Relaxed surfaces of Ni2In2Sn (P3m1)

Miller indices refer to the conventional cell with roughly a = 4.4 Å, c = 5.2 Å. A slab's termination, or an adsorbate's site, needn't be the most stable one. Unless it was free, the lattice is the bulk crystal's, which may come from another functional.

A (11-20) slab (8 In, 8 Ni and 4 Sn atoms), relaxed in RPBE:
20
Lattice="5.3259 0 0 0 7.8743 0 0 0 21.1594" pbc="T T F"
In 2.591 0.03 6.97
In 0.693 2.614 7.043
Sn 4.225 5.329 6.979
Ni 1.5 5.231 7.277
Ni 5.288 0.007 7.354
In 2.66 3.934 9.341
Sn 4.174 1.276 9.42
In 0.81 6.546 9.443
Ni 1.5 1.334 9.51
Ni 5.318 3.883 9.517
Ni 1.5 5.271 11.649
Ni 5.318 7.82 11.642
In 0.81 2.609 11.716
Sn 4.174 5.213 11.739
In 2.66 7.871 11.818
Ni 5.288 3.944 13.805
Ni 1.5 1.294 13.882
In 0.693 6.551 14.117
Sn 4.225 1.392 14.18
In 2.591 3.968 14.19

A (11-20) slab with CO added as an adsorbate (1 C, 8 In, 8 Ni, 1 O and 4 Sn atoms), relaxed in RPBE with the first 10 atoms held:
22
Lattice="5.3259 0 0 0 7.8743 0 0 0 21.1594" pbc="T T F"
In 2.591 0.03 5.72
Sn 4.225 5.329 5.729
In 0.693 2.614 5.793
Ni 1.5 5.231 6.027
Ni 5.288 0.007 6.104
In 2.66 3.934 8.091
Sn 4.174 1.276 8.17
In 0.81 6.546 8.193
Ni 1.5 1.334 8.26
Ni 5.318 3.883 8.267
Ni 5.294 7.822 10.384
In 2.64 0.046 10.501
In 0.673 2.605 10.503
Ni 1.507 5.225 10.478
Sn 4.209 5.272 10.48
Ni 1.529 1.275 12.61
In 2.673 3.805 12.686
In 0.887 6.566 12.826
Ni 0.039 3.959 12.891
Sn 4.231 1.173 12.964
C 5.24 4.073 14.658
O 5.153 4.121 15.817

A (11-20) slab with CO added as an adsorbate (1 C, 8 In, 8 Ni, 1 O and 4 Sn atoms), relaxed in RPBE with the first 10 atoms held:
22
Lattice="5.3259 0 0 0 7.8743 0 0 0 21.1594" pbc="T T F"
In 2.591 0.03 5.72
Sn 4.225 5.329 5.729
In 0.693 2.614 5.793
Ni 1.5 5.231 6.027
Ni 5.288 0.007 6.104
In 2.66 3.934 8.091
Sn 4.174 1.276 8.17
In 0.81 6.546 8.193
Ni 1.5 1.334 8.26
Ni 5.318 3.883 8.267
Sn 4.268 5.273 10.385
In 0.803 2.623 10.506
Ni 1.564 5.239 10.534
In 2.544 7.84 10.47
Ni 5.226 7.859 10.508
Sn 3.996 1.071 12.84
Ni 1.278 1.411 12.849
Ni 0.379 3.827 12.866
In 3.031 4.202 12.95
In 0.759 6.525 13.022
C 0.861 2.655 14.27
O 0.887 2.61 15.453
